Relaxed structures from a DFT study of these cases:
- N on Si's site in CoSi (P213)
- interstitial N in CoSi (P213)
- off-center N on Co's site in CoSi (P213)

They can include metastable forms and reference structures, such as a clean host or a free molecule. Learned potentials proposed many of the starting structures, and made any amorphous part.

A periodic cell (Co108NSi108, net moment 0.5 μB), relaxed in r2SCAN:
217
Lattice="13.1487 0 0 0 13.1487 0 0 0 13.1487" pbc="T T T"
Co 5.03 0.631 0.633
Co 9.383 0.627 0.619
Si 1.537 2.882 0.641
Si 10.2 2.878 0.624
Co 0.634 5.006 0.632
Co 5.02 5.024 0.637
Co 9.38 5.034 0.629
Co 0.639 9.395 0.637
Co 5.021 9.403 0.638
Co 9.403 9.403 0.638
Co 0.65 0.66 0.656
Si 5.886 2.876 0.68
Si 1.505 7.255 0.688
Si 5.887 7.262 0.684
Si 10.266 7.26 0.683
Si 1.507 11.627 0.676
Si 5.891 11.636 0.683
Si 10.263 11.63 0.677
Co 12.375 2.798 1.308
Si 11.614 0.626 1.44
Si 2.903 0.673 1.499
Si 7.252 0.679 1.502
Co 3.757 2.817 1.547
Co 8.107 2.829 1.544
Si 2.891 5.078 1.496
Si 7.25 5.074 1.505
Si 11.62 5.061 1.471
Si 2.878 9.444 1.506
Si 11.641 9.444 1.502
Si 7.259 9.451 1.505
Co 3.75 11.586 1.55
Co 12.511 11.578 1.541
Co 3.746 7.213 1.554
Co 8.121 7.219 1.551
Co 12.505 7.206 1.55
Co 8.127 11.592 1.551
Co 5.934 3.744 2.83
Co 10.276 3.747 2.807
Co 1.639 3.799 2.827
Co 1.554 8.117 2.832
Co 5.938 8.126 2.831
Co 10.319 8.125 2.831
Co 1.588 12.44 2.83
Co 5.94 12.502 2.831
Co 10.322 12.512 2.825
Si 0.817 1.349 2.863
Si 5.076 1.498 2.877
Si 9.431 1.5 2.858
Si 0.69 5.892 2.886
Si 5.071 5.893 2.881
Si 9.434 5.899 2.874
Si 0.686 10.252 2.877
Si 5.073 10.266 2.877
Si 9.452 10.27 2.875
N 13.107 2.818 2.957
Co 7.213 1.549 3.744
Co 11.582 1.551 3.712
Si 3.727 3.694 3.709
Si 8.071 3.7 3.699
Co 7.213 5.937 3.746
Co 11.589 5.943 3.736
Si 3.705 8.078 3.7
Si 8.08 8.083 3.698
Si 12.467 8.086 3.695
Co 2.841 10.301 3.75
Co 7.216 10.317 3.743
Co 11.597 10.315 3.741
Si 3.72 12.443 3.704
Si 12.473 12.449 3.69
Si 8.082 12.46 3.695
Co 2.858 1.547 3.768
Co 2.841 5.943 3.763
Si 12.232 3.843 3.983
Co 0.656 0.612 5.037
Co 5.028 0.633 5.027
Co 9.41 0.637 5.018
Co 5.029 5.023 5.029
Co 9.408 5.028 5.028
Co 0.642 9.401 5.026
Co 5.027 9.403 5.024
Co 9.405 9.408 5.02
Si 1.536 2.882 5.133
Si 5.894 2.875 5.071
Si 10.236 2.851 5.089
Co 0.656 5.05 5.069
Si 1.515 7.268 5.078
Si 5.892 7.261 5.071
Si 10.268 7.27 5.068
Si 1.517 11.62 5.082
Si 5.896 11.637 5.071
Si 10.276 11.641 5.067
Si 2.893 0.674 5.905
Si 7.261 0.681 5.889
Si 11.649 0.685 5.893
Co 3.758 2.828 5.95
Co 8.118 2.829 5.938
Si 2.89 5.072 5.905
Si 7.261 5.072 5.891
Co 3.752 7.217 5.942
Co 8.128 7.217 5.935
Co 12.512 7.229 5.944
Si 2.885 9.446 5.896
Si 7.262 9.452 5.889
Si 11.643 9.457 5.889
Co 3.752 11.589 5.941
Co 8.132 11.598 5.933
Co 12.513 11.597 5.935
Co 12.493 2.839 5.993
Si 11.622 5.138 5.976
Co 5.936 3.746 7.215
Co 10.308 3.747 7.225
Co 1.564 3.754 7.244
Co 1.556 8.133 7.222
Co 5.938 8.128 7.215
Co 10.32 8.132 7.214
Co 1.559 12.502 7.22
Co 5.938 12.506 7.213
Co 10.319 12.51 7.21
Si 0.695 1.5 7.271
Si 5.074 1.502 7.265
Si 9.447 1.502 7.261
Si 0.695 5.904 7.28
Si 5.071 5.892 7.265
Si 9.44 5.899 7.27
Si 0.687 10.272 7.264
Si 5.072 10.269 7.263
Si 9.452 10.273 7.258
Co 2.838 1.549 8.132
Co 7.213 1.551 8.125
Co 11.593 1.55 8.127
Si 3.706 3.698 8.091
Si 8.075 3.699 8.081
Si 12.459 3.705 8.105
Co 2.838 5.941 8.137
Co 7.212 5.94 8.128
Co 11.594 5.954 8.146
Si 3.702 8.082 8.085
Si 8.079 8.085 8.08
Si 12.465 8.093 8.087
Co 2.833 10.318 8.131
Co 7.216 10.319 8.125
Co 11.597 10.321 8.126
Si 3.703 12.458 8.085
Si 8.08 12.46 8.077
Si 12.466 12.462 8.08
Co 0.645 0.634 9.405
Co 5.024 0.635 9.404
Co 9.4 0.632 9.396
Si 5.888 2.876 9.449
Si 10.261 2.875 9.442
Co 0.637 5.029 9.412
Co 5.024 5.024 9.407
Co 9.394 5.03 9.401
Co 0.642 9.407 9.408
Co 5.023 9.405 9.406
Co 9.404 9.409 9.403
Si 5.89 11.639 9.45
Si 10.272 11.641 9.448
Si 1.51 2.875 9.452
Si 1.508 7.264 9.456
Si 5.888 7.262 9.452
Si 10.264 7.27 9.455
Si 1.51 11.641 9.456
Si 2.88 0.679 10.272
Si 7.256 0.681 10.266
Si 11.643 0.675 10.257
Co 3.747 2.828 10.317
Co 8.117 2.83 10.309
Co 12.507 2.827 10.304
Si 2.881 5.07 10.272
Si 7.254 5.073 10.27
Si 11.631 5.077 10.269
Co 3.745 7.214 10.322
Co 8.121 7.219 10.316
Co 12.509 7.219 10.318
Si 2.879 9.45 10.274
Si 7.258 9.452 10.27
Si 11.642 9.453 10.271
Co 3.745 11.593 10.318
Co 8.127 11.594 10.315
Co 12.512 11.593 10.315
Si 0.684 1.506 11.635
Si 5.071 1.502 11.637
Si 9.431 1.496 11.62
Co 1.556 3.745 11.583
Co 5.929 3.745 11.592
Co 10.287 3.749 11.565
Si 0.687 5.895 11.639
Si 5.067 5.891 11.641
Si 9.441 5.897 11.636
Co 1.553 8.127 11.599
Co 5.934 8.128 11.595
Co 10.315 8.131 11.595
Si 0.685 10.267 11.642
Si 5.068 10.269 11.642
Si 9.449 10.271 11.64
Co 1.547 12.51 11.605
Co 5.935 12.505 11.592
Co 10.317 12.511 11.59
Si 8.063 3.704 12.45
Si 12.446 3.727 12.391
Co 2.844 1.538 12.496
Co 11.572 1.531 12.47
Co 7.208 1.551 12.503
Si 3.701 3.695 12.459
Co 2.825 5.935 12.509
Co 7.206 5.941 12.506
Co 11.59 5.946 12.494
Si 3.697 8.079 12.464
Si 8.077 8.083 12.462
Si 12.462 8.081 12.461
Co 2.831 10.313 12.508
Co 7.212 10.315 12.508
Co 11.595 10.313 12.506
Si 3.702 12.456 12.46
Si 8.072 12.456 12.456
Si 12.468 12.452 12.457

A periodic cell (Co107NSi108), relaxed in r2SCAN:
216
Lattice="13.1487 0 0 0 13.1487 0 0 0 13.1487" pbc="T T T"
Co 9.394 0.636 0.624
Co 5.055 0.655 0.626
Si 1.522 2.952 0.634
Co 0.632 5.048 0.636
Co 5.027 5.033 0.634
Co 9.403 5.021 0.635
Co 0.613 9.397 0.634
Co 5.003 9.419 0.642
Co 9.39 9.395 0.633
Si 5.904 2.895 0.677
Si 10.279 2.879 0.68
Si 1.501 7.271 0.686
Si 5.882 7.27 0.684
Si 10.263 7.253 0.68
Si 5.884 11.648 0.684
Si 10.246 11.627 0.676
Si 1.383 11.87 0.677
Si 11.629 0.645 1.448
N 1.333 0.415 1.466
Si 7.268 0.688 1.506
Co 8.135 2.833 1.548
Co 12.521 2.832 1.53
Co 3.763 2.852 1.543
Si 2.878 5.08 1.504
Si 7.262 5.073 1.502
Si 11.636 5.072 1.501
Si 11.621 9.418 1.496
Si 2.844 9.479 1.506
Si 7.249 9.451 1.504
Co 8.118 11.591 1.55
Si 3.04 0.732 1.572
Co 3.738 7.221 1.555
Co 8.122 7.213 1.552
Co 12.502 7.206 1.556
Co 12.454 11.545 1.567
Co 3.736 11.611 1.556
Si 0.733 1.473 2.82
Co 1.555 3.712 2.803
Co 10.33 3.738 2.825
Co 5.943 3.751 2.83
Co 1.55 8.122 2.833
Co 5.932 8.13 2.829
Co 10.307 8.114 2.832
Co 5.945 12.515 2.834
Co 10.302 12.49 2.83
Si 5.103 1.529 2.897
Si 9.468 1.498 2.86
Si 0.685 5.882 2.874
Si 5.069 5.894 2.874
Si 9.448 5.885 2.876
Si 0.664 10.229 2.884
Si 5.066 10.274 2.877
Si 9.442 10.261 2.874
Co 1.572 12.332 2.937
Co 11.638 1.52 3.684
Co 7.233 1.555 3.747
Si 3.703 3.703 3.699
Si 8.088 3.695 3.693
Si 12.471 3.69 3.681
Co 2.827 5.928 3.74
Co 7.212 5.934 3.744
Co 11.594 5.928 3.744
Si 3.695 8.078 3.697
Si 8.074 8.078 3.698
Si 12.455 8.067 3.703
Co 7.21 10.317 3.746
Co 11.576 10.295 3.749
Si 3.729 12.449 3.716
Si 12.457 12.433 3.705
Si 8.084 12.459 3.698
Co 2.873 1.554 3.779
Co 2.841 10.309 3.768
Co 0.647 0.633 5.007
Co 5.033 0.639 5.032
Co 9.421 0.639 5.01
Si 10.292 2.86 5.049
Co 0.645 5.007 5.012
Co 5.026 5.023 5.019
Co 9.41 5.01 5.013
Co 0.631 9.38 5.039
Co 5.017 9.402 5.024
Co 9.399 9.396 5.025
Si 1.511 2.864 5.066
Si 5.901 2.88 5.071
Si 1.507 7.249 5.072
Si 5.888 7.26 5.069
Si 10.27 7.252 5.07
Si 1.5 11.607 5.12
Si 5.895 11.64 5.075
Si 10.269 11.634 5.069
Si 2.882 0.679 5.898
Si 7.272 0.683 5.889
Si 11.654 0.68 5.871
Co 3.758 2.835 5.944
Co 8.141 2.827 5.931
Co 12.512 2.821 5.92
Si 2.88 5.066 5.889
Si 7.267 5.066 5.885
Si 11.648 5.058 5.882
Co 3.746 7.21 5.94
Co 8.127 7.21 5.936
Co 12.508 7.201 5.941
Si 2.879 9.443 5.903
Si 7.258 9.45 5.891
Si 11.637 9.441 5.896
Co 8.129 11.593 5.937
Co 12.501 11.584 5.947
Co 3.754 11.587 5.956
Co 1.554 3.742 7.208
Co 10.326 3.739 7.202
Co 5.943 3.75 7.209
Co 1.551 8.122 7.217
Co 5.933 8.13 7.215
Co 10.315 8.122 7.214
Co 1.554 12.508 7.221
Co 5.941 12.511 7.216
Co 10.322 12.511 7.207
Si 0.689 1.503 7.25
Si 5.074 1.507 7.262
Si 9.459 1.502 7.253
Si 0.686 5.884 7.258
Si 5.071 5.891 7.259
Si 9.453 5.882 7.255
Si 0.679 10.263 7.271
Si 5.069 10.271 7.27
Si 9.449 10.27 7.262
Co 2.832 1.556 8.125
Co 7.219 1.554 8.124
Co 11.6 1.553 8.121
Si 3.698 3.706 8.076
Si 8.088 3.698 8.073
Si 12.468 3.693 8.073
Co 2.829 5.943 8.125
Co 7.215 5.937 8.125
Co 11.594 5.931 8.124
Si 3.696 8.084 8.086
Si 8.078 8.081 8.08
Si 12.459 8.076 8.083
Co 2.826 10.321 8.137
Co 7.21 10.32 8.131
Co 11.59 10.317 8.132
Si 3.697 12.465 8.091
Si 8.083 12.462 8.08
Si 12.459 12.461 8.083
Co 0.635 0.638 9.394
Co 5.022 0.643 9.399
Co 9.406 0.636 9.401
Si 1.503 2.871 9.45
Si 5.898 2.886 9.44
Si 10.277 2.873 9.446
Co 0.637 5.023 9.399
Co 5.025 5.03 9.401
Co 9.408 5.017 9.402
Si 10.269 7.258 9.449
Co 0.63 9.406 9.411
Co 5.01 9.414 9.416
Co 9.399 9.404 9.405
Si 1.503 7.264 9.453
Si 5.887 7.268 9.452
Si 1.498 11.645 9.454
Si 5.881 11.647 9.457
Si 10.273 11.643 9.457
Si 2.874 0.708 10.275
Si 7.26 0.687 10.267
Si 11.646 0.682 10.265
Co 8.132 2.832 10.312
Co 12.514 2.822 10.316
Co 3.759 2.854 10.298
Si 2.879 5.084 10.263
Si 7.265 5.075 10.266
Si 11.646 5.064 10.268
Co 3.741 7.227 10.325
Co 8.124 7.216 10.317
Co 12.505 7.213 10.318
Si 2.864 9.469 10.288
Si 7.253 9.455 10.274
Si 11.637 9.455 10.277
Co 3.727 11.608 10.341
Co 8.123 11.598 10.318
Co 12.509 11.601 10.333
Si 5.078 1.52 11.625
Si 9.45 1.507 11.634
Co 10.327 3.737 11.591
Co 1.556 3.766 11.57
Co 5.948 3.758 11.584
Si 0.682 5.898 11.637
Si 5.07 5.903 11.638
Si 9.45 5.886 11.637
Co 1.549 8.137 11.6
Co 5.924 8.141 11.599
Co 10.31 8.123 11.591
Si 9.446 10.273 11.639
Co 1.526 12.539 11.6
Co 5.927 12.52 11.595
Co 10.324 12.518 11.6
Si 0.657 1.48 11.69
Si 0.668 10.278 11.655
Si 5.048 10.288 11.656
Si 3.719 3.727 12.435
Co 11.613 1.541 12.52
Co 2.841 1.625 12.456
Co 7.218 1.561 12.504
Si 8.087 3.702 12.456
Si 12.474 3.687 12.464
Co 2.829 5.947 12.507
Co 7.21 5.942 12.507
Co 11.592 5.933 12.506
Si 3.682 8.101 12.471
Si 8.071 8.082 12.458
Si 12.452 8.079 12.463
Co 7.204 10.322 12.509
Co 11.577 10.312 12.506
Co 2.784 10.367 12.544
Si 3.664 12.506 12.48
Si 8.071 12.463 12.457
Si 12.487 12.51 12.525

A periodic cell (Co108NSi107), relaxed in r2SCAN:
216
Lattice="13.1487 0 0 0 13.1487 0 0 0 13.1487" pbc="T T T"
Co 0.633 0.633 0.633
Co 5.024 0.64 0.637
Co 9.407 0.636 0.636
Co 0.637 5.024 0.64
Co 4.997 5.005 0.649
Co 9.406 5.023 0.638
Co 0.636 9.407 0.636
Co 5.024 9.406 0.637
Co 9.405 9.403 0.639
Si 1.474 2.87 0.651
Si 5.883 2.877 0.702
Si 10.274 2.88 0.684
Si 1.506 7.267 0.683
Si 5.887 7.252 0.696
Si 10.273 7.26 0.687
Si 1.503 11.635 0.682
Si 5.893 11.641 0.683
Si 10.271 11.64 0.686
Si 2.87 0.651 1.474
Si 7.267 0.683 1.506
Si 11.635 0.682 1.503
Co 8.143 2.819 1.549
Si 2.87 5.119 1.506
Si 7.262 5.073 1.508
Si 11.644 5.071 1.508
Si 7.26 9.449 1.507
Si 11.643 9.45 1.506
Si 2.879 9.455 1.504
Co 3.747 11.596 1.549
Co 3.699 2.805 1.631
Co 12.514 2.834 1.56
Co 3.751 7.226 1.554
Co 8.131 7.213 1.555
Co 12.514 7.21 1.553
Co 8.129 11.593 1.554
Co 12.511 11.595 1.555
Co 1.631 3.699 2.805
Co 6.003 3.75 2.818
Co 10.323 3.745 2.831
Co 1.549 8.143 2.819
Co 5.935 8.124 2.829
Co 10.322 8.127 2.831
Co 1.56 12.514 2.834
Co 5.941 12.507 2.827
Co 10.32 12.508 2.831
Si 0.651 1.474 2.87
Si 5.119 1.506 2.87
Si 9.455 1.504 2.879
Si 5.034 5.841 2.912
Si 0.702 5.883 2.877
Si 9.454 5.889 2.88
Si 0.684 10.274 2.88
Si 5.072 10.269 2.877
Si 9.451 10.269 2.878
N 3.354 3.354 3.354
Co 11.596 1.549 3.747
Co 2.805 1.631 3.699
Si 8.089 3.698 3.701
Si 12.463 3.693 3.701
Co 7.218 5.943 3.746
Co 11.603 5.933 3.743
Co 2.818 6.003 3.75
Si 3.701 8.089 3.698
Si 8.08 8.08 3.698
Si 12.467 8.079 3.697
Co 2.831 10.323 3.745
Co 7.214 10.318 3.746
Co 11.595 10.317 3.746
Si 3.701 12.463 3.693
Si 8.083 12.462 3.7
Si 12.461 12.457 3.703
Co 7.226 1.554 3.751
Co 0.64 0.637 5.024
Co 5.005 0.649 4.997
Co 9.406 0.637 5.024
Si 5.841 2.912 5.034
Co 0.649 4.997 5.005
Co 5.04 5.04 5.04
Co 9.408 5.022 5.025
Co 0.638 9.406 5.023
Co 5.025 9.408 5.022
Co 9.405 9.402 5.022
Si 1.506 2.87 5.119
Si 10.269 2.877 5.072
Si 1.508 7.262 5.073
Si 5.886 7.255 5.069
Si 10.275 7.257 5.068
Si 1.508 11.644 5.071
Si 5.889 11.648 5.067
Si 10.27 11.641 5.071
Si 2.912 5.034 5.841
Si 2.877 0.702 5.883
Si 7.252 0.696 5.887
Si 11.641 0.683 5.893
Co 8.124 2.829 5.935
Co 12.507 2.827 5.941
Si 7.255 5.069 5.886
Si 11.648 5.067 5.889
Co 3.746 7.218 5.943
Co 8.132 7.213 5.937
Co 12.517 7.208 5.935
Si 11.644 9.449 5.89
Si 2.88 9.454 5.889
Si 7.261 9.451 5.889
Co 3.743 11.603 5.933
Co 8.126 11.597 5.938
Co 12.51 11.594 5.938
Co 3.75 2.818 6.003
Co 5.943 3.746 7.218
Co 10.318 3.746 7.214
Co 1.554 3.751 7.226
Co 1.555 8.131 7.213
Co 5.937 8.132 7.213
Co 10.321 8.128 7.212
Co 1.553 12.514 7.21
Co 5.935 12.517 7.208
Co 10.318 12.51 7.214
Si 0.683 1.506 7.267
Si 5.073 1.508 7.262
Si 9.449 1.507 7.26
Si 0.696 5.887 7.252
Si 5.069 5.886 7.255
Si 9.451 5.889 7.261
Si 0.687 10.273 7.26
Si 5.068 10.275 7.257
Si 9.451 10.271 7.26
Co 2.819 1.549 8.143
Co 7.213 1.555 8.131
Co 11.593 1.554 8.129
Si 3.698 3.701 8.089
Si 8.08 3.698 8.08
Si 12.462 3.7 8.083
Co 2.829 5.935 8.124
Co 7.213 5.937 8.132
Co 11.597 5.938 8.126
Si 3.698 8.08 8.08
Si 8.08 8.08 8.08
Si 12.465 8.08 8.079
Co 2.831 10.322 8.127
Co 7.212 10.321 8.128
Co 11.595 10.319 8.128
Si 3.697 12.467 8.079
Si 8.079 12.465 8.08
Si 12.462 12.463 8.081
Co 0.636 0.636 9.407
Co 5.023 0.638 9.406
Co 9.403 0.639 9.405
Co 0.637 5.024 9.406
Co 5.022 5.025 9.408
Co 9.402 5.022 9.405
Si 1.507 7.26 9.449
Co 0.639 9.405 9.403
Co 5.022 9.405 9.402
Co 9.404 9.404 9.404
Si 1.506 11.643 9.45
Si 5.89 11.644 9.449
Si 1.504 2.879 9.455
Si 5.889 2.88 9.454
Si 10.269 2.878 9.451
Si 5.889 7.261 9.451
Si 10.271 7.26 9.451
Si 10.27 11.642 9.451
Si 2.88 0.684 10.274
Si 7.26 0.687 10.273
Si 11.64 0.686 10.271
Co 3.745 2.831 10.323
Co 8.127 2.831 10.322
Co 12.508 2.831 10.32
Si 2.877 5.072 10.269
Si 7.257 5.068 10.275
Si 11.641 5.071 10.27
Co 3.746 7.214 10.318
Co 8.128 7.212 10.321
Co 12.51 7.214 10.318
Si 2.878 9.451 10.269
Si 7.26 9.451 10.271
Si 11.642 9.451 10.27
Co 3.746 11.595 10.317
Co 8.128 11.595 10.319
Co 12.51 11.595 10.319
Si 0.682 1.503 11.635
Si 5.071 1.508 11.644
Si 9.45 1.506 11.643
Co 1.549 3.747 11.596
Co 5.933 3.743 11.603
Co 10.317 3.746 11.595
Si 0.683 5.893 11.641
Si 5.067 5.889 11.648
Si 9.449 5.89 11.644
Co 1.554 8.129 11.593
Co 5.938 8.126 11.597
Co 10.319 8.128 11.595
Si 0.686 10.271 11.64
Si 5.071 10.27 11.641
Si 9.451 10.27 11.642
Co 1.555 12.511 11.595
Co 5.938 12.51 11.594
Co 10.319 12.51 11.595
Co 2.834 1.56 12.514
Co 7.21 1.553 12.514
Co 11.595 1.555 12.511
Si 3.693 3.701 12.463
Si 8.079 3.697 12.467
Si 12.457 3.703 12.461
Co 2.827 5.941 12.507
Co 7.208 5.935 12.517
Co 11.594 5.938 12.51
Si 3.7 8.083 12.462
Si 8.08 8.079 12.465
Si 12.463 8.081 12.462
Co 2.831 10.32 12.508
Co 7.214 10.318 12.51
Co 11.595 10.319 12.51
Si 3.703 12.461 12.457
Si 8.081 12.462 12.463
Si 12.461 12.461 12.461
